Relaxed structures: P63/mmc La(0001) on Fm-3m CoSi2(111)

1 cell of La(0001) on 1 of CoSi2(111), with [2-1-10] along [10-1]; the film is strained by +0.1% and +0.1% in the plane and +0.1% along its normal. The learned potential PET-MAD placed the film on the substrate, for up to three pairs of terminations. DFT then relaxed up to 6 Å on each side of the interface, with the rest of the substrate held and the rest of the film rigid, and the same atoms of each slab alone.

The strained slab of P63/mmc La(0001) alone (La4), relaxed in r2SCAN+rVV10:
4
Lattice="3.7533 0 0 -1.8766 3.2504 0 0 0 21.6" pbc="T T F"
La 2.633 1.691 6.263
La 0.768 0.596 9.087
La 2.692 1.628 12.294
La 0.807 0.55 15.06
